Relaxed point defects in Dy2O3 (P-3m1)

Each is one defect in a periodic cell, named by the atoms that it adds and removes. Nearby atoms may have rearranged, and its site needn't be the most stable one. Unless it was free, the lattice is the bulk crystal's, which may come from another functional.

One interstitial C atom (CDy28O42, charge -2), loosely relaxed in r2SCAN:
71
Lattice="1.8281 -9.4989 0 -7.3122 -6.3326 -5.8077 9.1403 -3.1663 -5.8077" pbc="T T T"
Dy 3.726 -16.865 -10.166
Dy 1.843 -13.68 -10.156
Dy 3.703 -10.512 -10.143
Dy -0.098 -10.651 -9.93
O 3.675 -14.723 -9.551
O 0.077 -14.818 -9.502
O 1.856 -11.569 -9.467
O 0.063 -8.482 -9.508
O 3.729 -8.398 -9.474
O 5.535 -13.717 -7.903
O -1.761 -7.401 -7.859
O -1.743 -13.733 -7.838
O 1.859 -13.685 -7.832
O 7.408 -10.561 -7.823
O 3.729 -10.521 -7.799
O 5.552 -7.358 -7.843
O 1.863 -7.345 -7.841
O -0.026 -10.59 -7.657
Dy 3.706 -14.732 -7.26
Dy -3.602 -8.409 -7.252
Dy 5.539 -5.24 -7.267
Dy 0.052 -14.789 -7.216
Dy -1.904 -11.664 -7.176
Dy 1.913 -11.579 -7.204
Dy 5.574 -11.614 -7.237
Dy 0.063 -8.42 -7.216
Dy 3.697 -8.395 -7.227
Dy 7.372 -8.431 -7.209
C -5.234 -15.684 -5.982
O 3.729 -12.641 -5.85
O 1.898 -9.446 -5.879
O 8.157 -3.763 -5.875
O 7.182 -12.748 -5.791
O -3.663 -12.616 -5.83
O -1.862 -9.456 -5.767
O 5.592 -9.49 -5.784
O -5.45 -9.422 -5.774
O 9.2 -9.431 -5.789
O -3.54 -6.357 -5.761
O 0.023 -6.312 -5.822
O 3.662 -6.276 -5.843
O 0.023 -12.755 -5.738
O 7.244 -6.481 -5.682
Dy 0.004 -10.56 -4.448
Dy 7.401 -10.568 -4.361
Dy -3.641 -10.513 -4.373
Dy 3.753 -10.537 -4.414
Dy 1.875 -7.324 -4.42
Dy 3.675 -4.198 -4.383
Dy -1.76 -13.741 -4.336
Dy -1.784 -7.397 -4.331
Dy 5.568 -7.427 -4.333
Dy -0.005 -4.179 -4.344
O 1.895 -11.555 -3.866
O -1.844 -11.631 -3.835
O 5.586 -11.605 -3.776
O 0.075 -8.442 -3.843
O 3.686 -8.423 -3.842
O 1.826 -5.195 -3.802
O -3.602 -8.422 -3.702
O -1.776 -5.293 -3.699
O 5.382 -5.347 -3.644
O -0.022 -10.599 -2.287
O 3.805 -10.554 -2.217
O 1.873 -7.249 -2.22
O 3.651 -4.182 -2.028
O 0.014 -4.139 -2.048
Dy 0.169 -8.496 -1.485
Dy 3.621 -8.441 -1.493
Dy 1.821 -5.231 -1.469
Dy 0.087 -1.952 -1.478

One interstitial C atom (CDy28O42, charge -1, atomic moments summing to 0.7 μB), loosely relaxed in r2SCAN:
71
Lattice="1.8281 -9.4989 0 -7.3122 -6.3326 -5.8077 9.1403 -3.1663 -5.8077" pbc="T T T"
Dy 1.852 -13.665 -10.161
Dy 3.715 -16.815 -10.135
Dy 3.74 -10.535 -10.113
Dy -0.106 -10.626 -9.988
O 0.074 -14.794 -9.521
O 3.678 -14.701 -9.546
O 1.848 -11.552 -9.501
O 0.062 -8.467 -9.533
O 3.718 -8.401 -9.494
O 5.539 -13.719 -7.893
O -1.777 -7.394 -7.866
O 5.541 -7.368 -7.855
O -1.749 -13.722 -7.832
O 1.861 -13.68 -7.847
O 7.385 -10.562 -7.825
O 3.723 -10.53 -7.796
O 1.858 -7.342 -7.831
O -0.023 -10.573 -7.721
Dy -3.623 -8.408 -7.259
Dy 5.539 -5.254 -7.271
Dy 0.06 -14.78 -7.226
Dy 3.706 -14.723 -7.25
Dy -1.886 -11.628 -7.187
Dy 1.886 -11.579 -7.224
Dy 5.557 -11.624 -7.224
Dy 0.047 -8.421 -7.232
Dy 3.697 -8.4 -7.237
Dy 7.352 -8.437 -7.217
O 1.878 -9.461 -5.851
O 8.273 -3.703 -5.933
C -5.184 -15.653 -5.822
O 0.041 -12.73 -5.756
O 3.721 -12.663 -5.835
O 7.224 -12.734 -5.783
O -3.652 -12.609 -5.837
O -1.861 -9.467 -5.79
O 5.586 -9.484 -5.787
O 9.202 -9.46 -5.801
O -5.46 -9.427 -5.796
O -3.554 -6.353 -5.771
O 0.014 -6.308 -5.82
O 3.676 -6.293 -5.834
O 7.252 -6.431 -5.723
Dy 0.021 -10.564 -4.421
Dy 7.377 -10.559 -4.354
Dy -3.624 -10.519 -4.374
Dy 3.728 -10.538 -4.409
Dy -1.785 -7.389 -4.352
Dy 1.875 -7.356 -4.415
Dy 5.558 -7.411 -4.355
Dy 0.003 -4.207 -4.358
Dy 3.665 -4.206 -4.374
Dy -1.761 -13.737 -4.344
O -1.828 -11.627 -3.82
O 1.893 -11.59 -3.828
O 5.551 -11.599 -3.767
O 0.054 -8.438 -3.819
O 3.703 -8.425 -3.82
O 1.831 -5.241 -3.78
O -3.586 -8.436 -3.701
O -1.783 -5.293 -3.705
O 5.4 -5.334 -3.655
O -0.001 -10.586 -2.244
O 3.733 -10.532 -2.181
O 1.875 -7.336 -2.188
O 0.019 -4.181 -2.044
O 3.643 -4.183 -2.039
Dy 0.094 -8.449 -1.487
Dy 3.698 -8.414 -1.495
Dy 1.834 -5.273 -1.463
Dy 0.082 -2.063 -1.486

One interstitial C atom (CDy28O42, charge +1, atomic moments summing to 0.8 μB), loosely relaxed in r2SCAN:
71
Lattice="1.8281 -9.4989 0 -7.3122 -6.3326 -5.8077 9.1403 -3.1663 -5.8077" pbc="T T T"
Dy 1.819 -13.646 -10.18
Dy -0.108 -10.581 -10.108
Dy 3.644 -16.697 -10.027
Dy 3.766 -10.623 -10.02
O 0.029 -14.755 -9.551
O 3.585 -8.466 -9.554
O 3.656 -14.635 -9.501
O 1.806 -11.527 -9.539
O 0.046 -8.443 -9.537
O -1.796 -13.699 -7.886
O 1.828 -13.664 -7.85
O 7.213 -10.476 -7.916
O -1.832 -7.378 -7.867
O 5.445 -7.377 -7.866
O 5.53 -13.733 -7.837
O 3.676 -10.575 -7.767
O -0.049 -10.532 -7.846
O 1.814 -7.323 -7.791
Dy 0.032 -14.752 -7.267
Dy -3.658 -8.476 -7.278
Dy 7.272 -8.422 -7.251
Dy 5.526 -5.266 -7.254
Dy 3.67 -14.701 -7.208
Dy -1.856 -11.597 -7.223
Dy 1.776 -11.576 -7.237
Dy 5.503 -11.644 -7.189
Dy -0.014 -8.423 -7.233
Dy 3.634 -8.424 -7.234
O 7.362 -12.633 -5.854
O -6.841 -6.822 -5.887
O 3.708 -12.745 -5.776
O -3.653 -12.642 -5.773
O -0.026 -12.633 -5.831
C 10.678 -12.182 -5.826
O -5.497 -9.51 -5.819
O -1.884 -9.511 -5.835
O 1.809 -9.483 -5.808
O 5.523 -9.479 -5.777
O 9.128 -9.434 -5.795
O -3.686 -6.358 -5.802
O 3.663 -6.352 -5.775
O -0.053 -6.286 -5.817
O 7.312 -6.313 -5.821
Dy -1.872 -13.715 -4.359
Dy -3.609 -10.551 -4.361
Dy 0.017 -10.572 -4.38
Dy 3.701 -10.586 -4.395
Dy 7.338 -10.528 -4.356
Dy 1.845 -7.448 -4.378
Dy 5.502 -7.399 -4.387
Dy -1.864 -7.344 -4.422
Dy -0.007 -4.297 -4.397
Dy 3.599 -4.271 -4.344
O 1.85 -11.664 -3.833
O 5.527 -11.643 -3.784
O 3.69 -8.463 -3.774
O -0.053 -8.427 -3.825
O -1.875 -5.249 -3.779
O -1.793 -11.609 -3.736
O -3.599 -8.488 -3.696
O 1.81 -5.376 -3.723
O 5.45 -5.286 -3.739
O 3.672 -10.583 -2.142
O 0.08 -10.537 -2.063
O -0.001 -4.318 -2.111
O 3.606 -4.253 -2.061
O 1.837 -7.532 -2.005
Dy -0.18 -8.388 -1.582
Dy 0.044 -2.256 -1.589
Dy 3.793 -8.463 -1.522
Dy 1.814 -5.356 -1.421

One interstitial C atom (CDy28O42, charge +3, atomic moments summing to 0.7 μB), loosely relaxed in r2SCAN:
71
Lattice="1.8281 -9.4989 0 -7.3122 -6.3326 -5.8077 9.1403 -3.1663 -5.8077" pbc="T T T"
Dy 1.813 -13.758 -10.176
Dy 3.64 -16.958 -10.139
O 1.832 -11.524 -9.787
O -0.037 -14.762 -9.607
O 3.615 -14.806 -9.571
O 3.697 -8.481 -9.556
O -0.042 -8.496 -9.529
C 1.858 -10.634 -8.754
O 3.053 -10.659 -8.057
O 0.677 -10.606 -8.048
O -1.809 -13.666 -7.874
O 5.436 -13.711 -7.899
O 7.275 -10.552 -7.853
O 5.451 -7.374 -7.85
O -1.775 -7.345 -7.856
O 1.813 -13.575 -7.847
O 1.834 -7.372 -7.845
Dy -0.004 -14.735 -7.276
Dy 3.624 -14.747 -7.262
Dy 5.48 -11.63 -7.25
Dy -3.6 -8.428 -7.307
Dy 5.427 -5.273 -7.294
Dy -1.849 -11.607 -7.18
Dy 7.252 -8.45 -7.223
Dy 0.03 -8.413 -7.227
Dy 3.641 -8.433 -7.244
Dy 1.833 -11.804 -6.487
O 5.251 -9.638 -5.975
O -1.614 -9.558 -5.922
O 3.76 -12.673 -5.796
O 7.257 -12.654 -5.844
O -3.591 -12.611 -5.846
O -0.105 -12.64 -5.79
O -5.485 -9.489 -5.813
O 9.103 -9.516 -5.771
O -3.63 -6.324 -5.831
O 0.015 -6.287 -5.791
O 3.702 -6.295 -5.783
O 7.262 -6.284 -5.803
O 1.85 -9.483 -5.709
Dy -5.362 -7.305 -4.692
Dy 7.205 -4.139 -4.687
Dy 1.86 -7.372 -4.36
Dy -1.833 -13.68 -4.337
Dy -3.734 -10.547 -4.343
Dy -0.052 -10.474 -4.265
Dy 3.72 -10.468 -4.286
Dy 7.35 -10.547 -4.347
Dy -1.845 -7.355 -4.344
Dy 5.498 -7.236 -4.33
Dy 3.669 -4.194 -4.33
Dy 0.007 -4.372 -4.208
O 1.836 -11.664 -3.911
O -1.866 -11.562 -3.744
O 5.514 -11.576 -3.726
O -3.715 -8.387 -3.747
O -0.009 -8.375 -3.734
O 3.71 -8.381 -3.735
O -1.867 -5.287 -3.701
O 1.873 -5.267 -3.7
O 5.587 -5.137 -3.649
O 1.841 -7.34 -2.071
O 0.007 -10.524 -2.004
O 3.653 -10.531 -2.002
O -0.027 -4.246 -2.003
O 3.674 -4.201 -2.026
Dy 0.02 -8.355 -1.478
Dy 3.659 -8.361 -1.483
Dy -0.001 -2.124 -1.497
Dy 1.862 -5.255 -1.399
O 1.825 -9.402 -0.041

One interstitial C atom (CDy54O81, charge +2), loosely relaxed in r2SCAN:
136
Lattice="10.9683 0 -5.8077 -5.4842 9.4989 -5.8077 5.4842 9.4989 5.8077" pbc="T T T"
O 3.694 10.531 -9.608
O 7.385 10.607 -9.476
O 3.68 8.338 -7.957
O 7.256 8.365 -7.953
O 5.491 11.615 -7.838
Dy 7.243 4.299 -7.307
Dy 3.686 10.499 -7.28
Dy 0.058 10.592 -7.271
Dy 9.109 13.7 -7.255
Dy 1.771 7.361 -7.228
Dy 9.161 7.375 -7.243
Dy 7.334 10.53 -7.243
Dy 5.471 13.74 -7.229
Dy 5.478 7.428 -7.002
O 5.477 3.32 -5.873
O 9.178 3.159 -5.79
O 0.056 6.342 -5.835
O 3.718 6.34 -5.806
O 7.265 6.33 -5.819
O 10.943 6.328 -5.818
O -1.766 9.522 -5.751
O 1.886 9.473 -5.822
O 5.478 9.486 -5.824
O 9.095 9.467 -5.825
O -4.854 9.832 -5.767
O 0.043 12.667 -5.791
O 3.658 12.663 -5.797
O 7.316 12.665 -5.802
O 10.993 12.737 -5.766
O 9.026 15.833 -5.732
C 10.614 18.573 -5.468
O 10.937 17.573 -4.647
Dy 10.975 14.745 -4.495
Dy 7.356 2.154 -4.381
Dy 1.824 5.26 -4.353
Dy 9.141 5.275 -4.37
Dy 10.962 8.439 -4.375
Dy -3.317 8.533 -4.356
Dy 0.099 8.461 -4.353
Dy 1.867 11.63 -4.358
Dy 5.481 11.617 -4.351
Dy 9.134 11.62 -4.358
Dy 7.299 14.725 -4.361
Dy 3.658 14.795 -4.356
Dy 11.021 2.21 -4.275
Dy 5.494 5.286 -4.321
Dy 3.661 8.454 -4.304
Dy 7.342 8.469 -4.304
Dy -1.77 11.642 -4.344
Dy 8.698 17.913 -4.345
O 5.517 1.108 -3.802
O 5.504 7.411 -3.752
O 9.138 7.378 -3.759
O 12.79 7.39 -3.774
O 10.954 10.555 -3.772
O 9.175 13.725 -3.777
O 12.769 13.722 -3.768
O -0.005 4.207 -3.747
O 7.318 4.221 -3.749
O 3.659 4.259 -3.737
O 10.983 4.266 -3.729
O -1.675 7.349 -3.719
O 1.865 7.371 -3.734
O 0.046 10.563 -3.738
O 3.671 10.556 -3.729
O 7.315 10.575 -3.74
O -1.812 13.734 -3.737
O 1.843 13.729 -3.733
O 5.468 13.712 -3.743
O 7.047 16.79 -3.686
O 3.59 16.901 -3.73
O 10.971 15.031 -2.276
O 7.379 2.096 -2.084
O 3.758 2.173 -2.099
O 9.135 5.266 -2.075
O 12.796 5.277 -2.057
O 10.96 8.447 -2.085
O 7.34 14.754 -2.051
O -1.852 5.261 -2.048
O 1.808 5.266 -2.047
O 5.505 5.29 -2.032
O 3.666 8.442 -2.023
O 0.026 8.456 -2.027
O 7.324 8.468 -2.03
O -1.789 11.611 -2.009
O 1.852 11.616 -2.039
O 5.491 11.615 -2.034
O 9.151 11.649 -2.049
O 12.776 11.634 -2.029
O 0.002 14.748 -2.025
O 3.669 14.796 -2.036
O 5.44 18 -2.034
Dy 1.948 1.166 -1.582
Dy -0.011 16.81 -1.559
Dy 9.143 7.366 -1.452
Dy 12.771 7.378 -1.486
Dy 10.945 10.543 -1.474
Dy 14.571 10.577 -1.487
Dy 1.868 13.704 -1.45
Dy 9.196 13.79 -1.495
Dy 3.645 16.9 -1.46
Dy -0.018 4.207 -1.445
Dy 7.332 4.212 -1.446
Dy 3.661 4.267 -1.442
Dy 1.835 7.371 -1.434
Dy 5.504 7.396 -1.436
Dy 0.035 10.55 -1.442
Dy 3.672 10.553 -1.429
Dy 7.328 10.588 -1.435
Dy 5.503 13.725 -1.441
O 1.864 3.182 -0.001
O 3.651 6.321 -0.002
O 7.321 6.335 0
O 10.898 6.323 -0.041
O 12.714 9.446 0.022
O 1.837 9.514 0.017
O 5.484 9.507 0.033
O 9.159 9.508 -0.007
O 3.654 12.67 0.014
O 7.328 12.695 0.006
O 1.863 15.86 0.065
Dy 1.852 5.288 1.437
Dy 5.505 5.254 1.417
Dy 3.644 8.455 1.425
Dy 7.282 8.467 1.424
Dy 10.833 8.491 1.435
Dy 1.815 11.61 1.44
Dy 5.477 11.606 1.436
Dy 9.176 11.682 1.392
Dy 3.661 14.751 1.449
O 5.48 7.361 2.027
O 7.365 10.598 1.998
O 3.635 10.568 2.061
O 3.661 8.441 3.72
O 5.483 11.572 3.744
O 7.266 8.489 3.769

One interstitial Ni atom (Dy28NiO42, charge +2, atomic moments summing to 2 μB), loosely relaxed in r2SCAN:
71
Lattice="1.8281 -9.4989 0 -7.3122 -6.3326 -5.8077 9.1403 -3.1663 -5.8077" pbc="T T T"
Dy 3.743 -10.616 -10.359
Dy 3.647 -16.764 -10.348
Dy 1.828 -13.665 -10.158
O 0.026 -14.785 -9.566
O 1.827 -11.454 -9.564
O 0.147 -8.535 -9.572
O 3.509 -8.531 -9.588
O 3.646 -14.77 -9.538
Ni 1.83 -9.501 -8.713
O 1.839 -13.726 -7.886
O 5.459 -13.711 -7.858
O 3.51 -10.464 -7.852
O 1.831 -7.543 -7.864
O -1.801 -7.385 -7.903
O 5.466 -7.394 -7.897
O -1.809 -13.698 -7.831
O 7.273 -10.554 -7.829
O 0.149 -10.469 -7.838
Dy 0.006 -14.775 -7.254
Dy 3.657 -14.832 -7.266
Dy -1.763 -11.575 -7.259
Dy 5.411 -11.585 -7.253
Dy -3.621 -8.45 -7.308
Dy 5.451 -5.277 -7.306
Dy 7.303 -8.442 -7.245
Dy 1.838 -11.733 -7.074
Dy -0.084 -8.383 -7.067
Dy 3.747 -8.386 -7.064
O -3.685 -12.667 -5.792
O 0.031 -12.663 -5.823
O 3.651 -12.659 -5.836
O 7.337 -12.687 -5.804
O -5.481 -9.491 -5.796
O -1.821 -9.477 -5.82
O 5.459 -9.478 -5.811
O 9.146 -9.506 -5.779
O -3.658 -6.356 -5.796
O 0 -6.34 -5.82
O 3.656 -6.34 -5.829
O 7.311 -6.325 -5.787
O 1.832 -9.475 -5.677
Dy 7.221 -4.279 -4.552
Dy -1.892 -13.755 -4.357
Dy -3.66 -10.556 -4.362
Dy 7.386 -10.579 -4.364
Dy 3.666 -4.223 -4.371
Dy 0.009 -10.559 -4.336
Dy 3.668 -10.543 -4.332
Dy -1.861 -7.381 -4.308
Dy 1.826 -7.399 -4.322
Dy 5.519 -7.389 -4.31
Dy -0.014 -4.251 -4.325
O -1.846 -11.633 -3.784
O 1.84 -11.629 -3.761
O 5.524 -11.61 -3.786
O 1.84 -5.263 -3.762
O -3.681 -8.446 -3.713
O -0.026 -8.434 -3.746
O 3.678 -8.425 -3.737
O -1.859 -5.272 -3.749
O 5.503 -5.272 -3.719
O -0.022 -10.572 -2.071
O 3.684 -10.563 -2.061
O 3.689 -4.227 -2.058
O 1.817 -7.366 -2.047
O -0.011 -4.234 -2.046
Dy -0.01 -8.453 -1.476
Dy 3.647 -8.438 -1.472
Dy 1.843 -5.247 -1.482
Dy 0.003 -2.098 -1.487
O 1.824 -9.52 -0.133

One interstitial Ni atom (Dy28NiO42, charge +4), loosely relaxed in r2SCAN:
71
Lattice="1.8281 -9.4989 0 -7.3122 -6.3326 -5.8077 9.1403 -3.1663 -5.8077" pbc="T T T"
Dy 3.622 -16.751 -10.463
Dy 1.825 -13.696 -10.162
O 3.325 -8.653 -9.657
O 0.277 -8.64 -9.576
O 0.024 -14.792 -9.536
O 3.63 -14.825 -9.517
O 1.808 -11.282 -9.537
Ni 1.83 -9.499 -8.711
O 1.853 -13.671 -7.905
O 5.462 -13.703 -7.889
O 7.246 -10.55 -7.865
O 1.851 -7.717 -7.885
O 5.385 -7.452 -7.903
O -1.73 -7.39 -7.886
O -1.794 -13.664 -7.821
O 3.38 -10.357 -7.845
O 0.332 -10.346 -7.765
Dy 5.405 -5.322 -7.352
Dy 3.662 -14.797 -7.261
Dy 5.414 -11.592 -7.259
Dy -1.713 -11.547 -7.273
Dy -3.557 -8.459 -7.329
Dy 7.274 -8.447 -7.255
Dy 0.024 -14.752 -7.25
Dy 1.865 -11.745 -6.957
Dy 3.73 -8.392 -6.864
Dy -0.064 -8.346 -6.902
O 3.707 -12.653 -5.873
O -3.69 -12.714 -5.767
O 0.032 -12.618 -5.849
O 7.33 -12.622 -5.823
O -5.565 -9.553 -5.774
O -1.81 -9.499 -5.828
O 5.468 -9.542 -5.793
O 7.335 -6.361 -5.785
O -3.674 -6.329 -5.789
O 0.082 -6.279 -5.842
O 3.636 -6.303 -5.831
O 9.09 -9.516 -5.744
O 1.888 -9.426 -5.582
Dy 7.241 -4.271 -4.752
Dy -5.42 -7.484 -4.717
Dy -3.681 -10.578 -4.367
Dy 7.383 -10.572 -4.357
Dy 3.696 -4.218 -4.361
Dy -1.941 -13.781 -4.345
Dy -0.001 -10.575 -4.321
Dy 3.694 -10.54 -4.277
Dy -1.926 -7.372 -4.289
Dy 1.833 -7.377 -4.267
Dy 5.565 -7.342 -4.265
Dy -0.016 -4.28 -4.311
O -1.862 -11.665 -3.796
O 1.854 -11.643 -3.793
O 5.551 -11.615 -3.752
O -0.054 -8.418 -3.795
O -1.888 -5.258 -3.774
O -3.754 -8.441 -3.731
O 3.718 -8.399 -3.737
O 1.863 -5.233 -3.745
O 5.586 -5.213 -3.714
O -0.06 -10.599 -2.072
O -0.033 -4.267 -2.063
O 3.711 -10.58 -2.013
O 1.803 -7.355 -2.016
O 3.718 -4.241 -2.034
Dy -0.037 -8.459 -1.533
Dy 3.658 -8.422 -1.487
Dy 1.846 -5.219 -1.497
Dy -0.005 -2.123 -1.542
O 1.77 -9.572 -0.225

One interstitial Ni atom (Dy28NiO42, charge -2), loosely relaxed in r2SCAN:
71
Lattice="1.8281 -9.4989 0 -7.3122 -6.3326 -5.8077 9.1403 -3.1663 -5.8077" pbc="T T T"
O 1.842 -11.797 -10.915
Dy 1.886 -13.835 -10.232
Dy 3.722 -17.038 -10.116
Dy 0.243 -10.582 -9.994
O 3.69 -14.843 -9.59
O -0.048 -8.456 -9.606
O 0.064 -14.755 -9.507
O 5.341 -11.536 -9.473
O 3.75 -8.566 -9.504
Ni 2.588 -10.109 -8.586
O 1.83 -13.585 -7.959
O -1.843 -13.784 -7.911
O 5.459 -13.707 -7.876
O -1.809 -7.393 -7.886
O 5.435 -7.347 -7.947
O 7.216 -10.51 -7.831
O 1.837 -7.36 -7.824
O -0.079 -10.636 -7.696
Dy 0.014 -14.778 -7.25
Dy 3.623 -14.728 -7.274
Dy -1.857 -11.714 -7.272
Dy -3.601 -8.506 -7.303
Dy 0.03 -8.481 -7.269
Dy 5.457 -11.619 -7.21
Dy 7.257 -8.379 -7.231
Dy 5.473 -5.266 -7.24
Dy 3.695 -8.296 -7.121
Dy 1.742 -11.688 -6.88
O 3.628 -10.476 -6.721
O -3.62 -12.758 -5.856
O 7.158 -12.58 -5.872
O -5.052 -9.686 -5.886
O 6.959 -6.477 -5.938
O 3.636 -12.962 -5.764
O -0.089 -12.827 -5.826
O 9.101 -9.452 -5.812
O -3.561 -6.318 -5.819
O 3.654 -6.292 -5.817
O -0.007 -6.239 -5.803
O -1.882 -9.398 -5.717
O 1.456 -9.27 -5.659
O 5.713 -9.302 -5.711
Dy -5.455 -7.449 -4.822
Dy -1.824 -13.73 -4.386
Dy 3.661 -10.52 -4.445
Dy 7.291 -10.519 -4.369
Dy 1.721 -7.362 -4.363
Dy 5.542 -7.388 -4.38
Dy 3.696 -4.251 -4.404
Dy -3.651 -10.515 -4.335
Dy -0.078 -10.393 -4.331
Dy -1.941 -7.347 -4.308
Dy 0.028 -4.259 -4.324
O 1.795 -11.56 -3.955
O -1.821 -11.601 -3.78
O 5.431 -11.589 -3.795
O 3.598 -8.447 -3.832
O 5.577 -5.267 -3.755
O -1.819 -5.252 -3.711
O 1.849 -5.259 -3.697
O -0.113 -8.334 -3.633
O 3.734 -4.254 -2.153
O 1.786 -7.331 -2.113
O -0.035 -10.479 -2.041
O 0.029 -4.161 -2.008
O 3.631 -10.578 -1.894
Dy 3.576 -8.39 -1.52
Dy -0.098 -2.073 -1.46
Dy -0.045 -8.347 -1.377
Dy 1.887 -5.236 -1.444
O 1.831 -9.192 -0.127

One interstitial Ni atom (Dy28NiO42, charge -4), loosely relaxed in r2SCAN:
71
Lattice="1.8281 -9.4989 0 -7.3122 -6.3326 -5.8077 9.1403 -3.1663 -5.8077" pbc="T T T"
Dy 1.911 -13.705 -10.18
Dy 3.775 -17.071 -10.076
Dy 0.192 -10.567 -10.062
O -0.056 -8.406 -9.862
O 3.873 -8.629 -9.658
O 3.655 -14.844 -9.603
O 0.137 -14.672 -9.539
O 2.097 -11.653 -9.547
Ni 2.569 -9.876 -8.677
O 5.427 -13.663 -7.934
O 7.226 -10.5 -7.852
O -1.598 -7.489 -7.934
O 5.479 -7.31 -7.867
O 1.783 -13.678 -7.818
O -1.82 -13.628 -7.815
O -0.142 -10.671 -7.816
O 1.898 -7.204 -7.804
Dy -3.534 -8.353 -7.476
Dy 0.257 -8.559 -7.402
Dy -0.055 -14.884 -7.334
Dy 3.619 -14.676 -7.255
Dy 7.305 -8.401 -7.253
Dy -1.936 -11.585 -7.24
Dy 5.487 -11.616 -7.214
Dy 5.407 -5.198 -7.232
Dy 1.736 -11.596 -7.054
Dy 3.677 -8.321 -7.058
O 3.668 -10.539 -6.735
O 7.208 -12.657 -5.995
O 9.055 -9.381 -5.937
O -3.516 -6.455 -5.938
O 3.676 -6.2 -5.862
O -3.645 -12.696 -5.795
O -5.462 -9.654 -5.828
O 5.713 -9.255 -5.752
O 7.452 -6.276 -5.811
O 3.639 -12.984 -5.711
O -0.086 -12.602 -5.708
O -1.975 -9.504 -5.737
O 1.419 -9.315 -5.651
O -0.053 -6.298 -5.726
Dy -5.421 -7.464 -4.935
Dy -1.809 -13.64 -4.371
Dy -3.717 -10.512 -4.392
Dy -0.084 -10.488 -4.362
Dy 3.781 -10.493 -4.394
Dy 7.238 -10.422 -4.362
Dy -1.932 -7.372 -4.37
Dy 3.615 -4.353 -4.378
Dy 0.008 -4.24 -4.401
Dy 5.54 -7.467 -4.28
Dy 1.595 -7.405 -4.333
O 5.514 -11.739 -3.938
O 1.84 -11.543 -3.865
O 3.509 -8.341 -3.94
O -1.867 -5.264 -3.769
O 5.53 -5.275 -3.8
O -1.912 -11.568 -3.721
O -3.813 -8.365 -3.707
O 1.779 -5.338 -3.677
O -0.175 -8.412 -3.611
O -0.063 -10.528 -2.089
O -0.007 -4.201 -2.141
O 3.6 -4.219 -2.098
O 1.793 -7.444 -2.027
O 3.589 -10.676 -1.871
Dy 3.72 -8.495 -1.648
Dy -0.127 -2.126 -1.553
Dy 1.781 -5.302 -1.427
Dy -0.082 -8.422 -1.344
O 1.809 -9.564 -0.105

One interstitial Ni atom (Dy28NiO42, charge -3, atomic moments summing to 0.7 μB), loosely relaxed in r2SCAN:
71
Lattice="1.8281 -9.4989 0 -7.3122 -6.3326 -5.8077 9.1403 -3.1663 -5.8077" pbc="T T T"
O 1.825 -11.795 -10.979
Dy 1.901 -13.799 -10.18
Dy 3.742 -17.069 -10.085
Dy 0.273 -10.593 -9.985
O -0.055 -8.464 -9.66
O 3.694 -14.847 -9.604
O 0.057 -14.746 -9.512
O 3.776 -8.604 -9.515
Ni 2.641 -10.196 -8.557
O -1.855 -13.789 -7.92
O 5.464 -13.703 -7.89
O 1.785 -13.644 -7.915
O -1.774 -7.413 -7.887
O 5.406 -7.349 -7.938
O 7.213 -10.496 -7.834
O 1.818 -7.271 -7.807
O -0.093 -10.683 -7.713
Dy 3.619 -14.681 -7.273
Dy -1.868 -11.726 -7.27
Dy 5.407 -11.595 -7.28
Dy -3.58 -8.505 -7.293
Dy 0.094 -8.529 -7.317
Dy -0.002 -14.794 -7.245
Dy 7.246 -8.368 -7.22
Dy 5.463 -5.266 -7.238
Dy 3.629 -8.301 -7.135
Dy 1.755 -11.679 -6.896
O 3.617 -10.447 -6.66
O 7.116 -12.563 -5.883
O -5.048 -9.695 -5.882
O 6.931 -6.472 -5.937
O -3.616 -12.773 -5.843
O -0.111 -12.842 -5.823
O 9.096 -9.421 -5.829
O -3.543 -6.321 -5.841
O 3.644 -6.277 -5.799
O -0.023 -6.224 -5.751
O 3.646 -12.945 -5.742
O -1.848 -9.435 -5.735
O 5.72 -9.302 -5.701
O 1.438 -9.243 -5.646
Dy -5.446 -7.498 -4.804
Dy -1.824 -13.731 -4.379
Dy 3.673 -10.528 -4.432
Dy 7.287 -10.51 -4.377
Dy 5.527 -7.383 -4.386
Dy 1.724 -7.349 -4.359
Dy 3.695 -4.238 -4.403
Dy -3.64 -10.522 -4.342
Dy -0.087 -10.383 -4.341
Dy -1.893 -7.327 -4.33
Dy 0.021 -4.254 -4.33
O 1.785 -11.551 -3.968
O -1.815 -11.606 -3.77
O 5.448 -11.586 -3.765
O 3.591 -8.449 -3.826
O 5.574 -5.26 -3.762
O -3.697 -8.382 -3.735
O -1.825 -5.239 -3.696
O 1.842 -5.249 -3.684
O -0.102 -8.334 -3.614
O 1.788 -7.329 -2.102
O 3.728 -4.256 -2.143
O -0.047 -10.468 -2.034
O 0.021 -4.148 -2.02
O 3.641 -10.584 -1.919
Dy 3.576 -8.401 -1.509
Dy -0.097 -2.057 -1.493
Dy -0.059 -8.336 -1.362
Dy 1.867 -5.232 -1.431
O 1.838 -9.192 -0.124
